Relaxed structures: Al0.125Ga0.875N/Al0.375Ga0.625N on AlN(0001)

Each layer is strained to the substrate's lattice, and an alloy is one quasirandom cell.

A superlattice of the two layers (Al11Ga37N48), relaxed in r2SCAN:
96
Lattice="6.204 0 0 -3.102 5.3728 0 0 0 31.0933" pbc="T T T"
N 1.511 4.454 0.608
N -0.001 1.832 0.673
N 3.101 1.79 0.655
N -1.516 4.455 0.668
Ga 1.548 0.893 1.318
Ga 4.653 0.884 1.306
Al 0.005 3.585 1.303
Ga 3.093 3.588 1.305
N 4.652 0.892 3.247
N 0.003 3.585 3.191
N 3.099 3.584 3.25
N 1.551 0.895 3.255
Ga -0.001 1.8 3.907
Ga 3.103 1.79 3.924
Ga -1.543 4.472 3.912
Ga 1.543 4.474 3.92
N -0.001 1.793 5.847
N 3.102 1.788 5.868
N -1.547 4.476 5.858
N 1.546 4.477 5.863
Ga 1.546 0.896 6.536
Ga 4.658 0.896 6.539
Ga -0.001 3.578 6.541
Ga 3.102 3.583 6.53
N 1.513 0.913 8.488
N 4.689 0.914 8.49
N -0.001 3.541 8.484
N 3.102 3.584 8.469
Al 0 1.793 9.136
Ga 3.101 1.788 9.133
Ga -1.548 4.477 9.144
Ga 1.547 4.476 9.144
N 0 1.83 11.029
N 3.101 1.79 11.071
N -1.517 4.459 11.089
N 1.517 4.458 11.089
Ga 1.541 0.898 11.731
Ga 4.663 0.898 11.728
Al 0 3.573 11.716
Ga 3.102 3.585 11.738
N -0.001 3.576 13.603
N 1.545 0.894 13.676
N 4.659 0.894 13.671
N 3.102 3.584 13.678
Ga -0.001 1.802 14.346
Ga 3.104 1.789 14.335
Ga -1.539 4.468 14.338
Ga 1.539 4.47 14.333
N -0.003 1.834 16.296
N 3.105 1.791 16.271
N -1.513 4.451 16.291
N 1.513 4.454 16.282
Ga 1.551 0.893 16.932
Ga 4.653 0.89 16.944
Al 0.003 3.583 16.945
Ga 3.099 3.583 16.943
N 0.036 3.603 18.84
N 1.554 0.896 18.865
N 4.652 0.857 18.888
N 3.069 3.599 18.89
Ga 0 1.796 19.526
Ga 3.104 1.79 19.548
Ga -1.545 4.475 19.531
Al 1.548 4.476 19.522
N 1.583 4.498 21.413
N 0.002 1.754 21.465
N 3.102 1.789 21.503
N -1.58 4.499 21.474
Al 1.549 0.898 22.092
Al 4.657 0.89 22.078
Ga 0.008 3.583 22.089
Al 3.096 3.587 22.068
N 3.099 3.589 23.945
N 1.515 0.915 23.978
N 4.691 0.913 23.966
N 0.002 3.546 24.021
Al -0.002 1.788 24.639
Ga 3.105 1.793 24.627
Ga -1.556 4.48 24.65
Ga 1.556 4.483 24.652
N -0.003 1.831 26.532
N 3.105 1.795 26.566
N -1.52 4.458 26.593
N 1.52 4.462 26.588
Ga 1.542 0.901 27.22
Ga 4.662 0.898 27.234
Al 0.003 3.577 27.215
Ga 3.1 3.586 27.246
N 0.036 3.599 29.107
N 1.547 0.896 29.155
N 4.658 0.857 29.179
N 3.069 3.604 29.187
Ga 0 1.804 29.823
Ga 3.103 1.791 29.818
Ga -1.538 4.471 29.815
Al 1.54 4.472 29.807
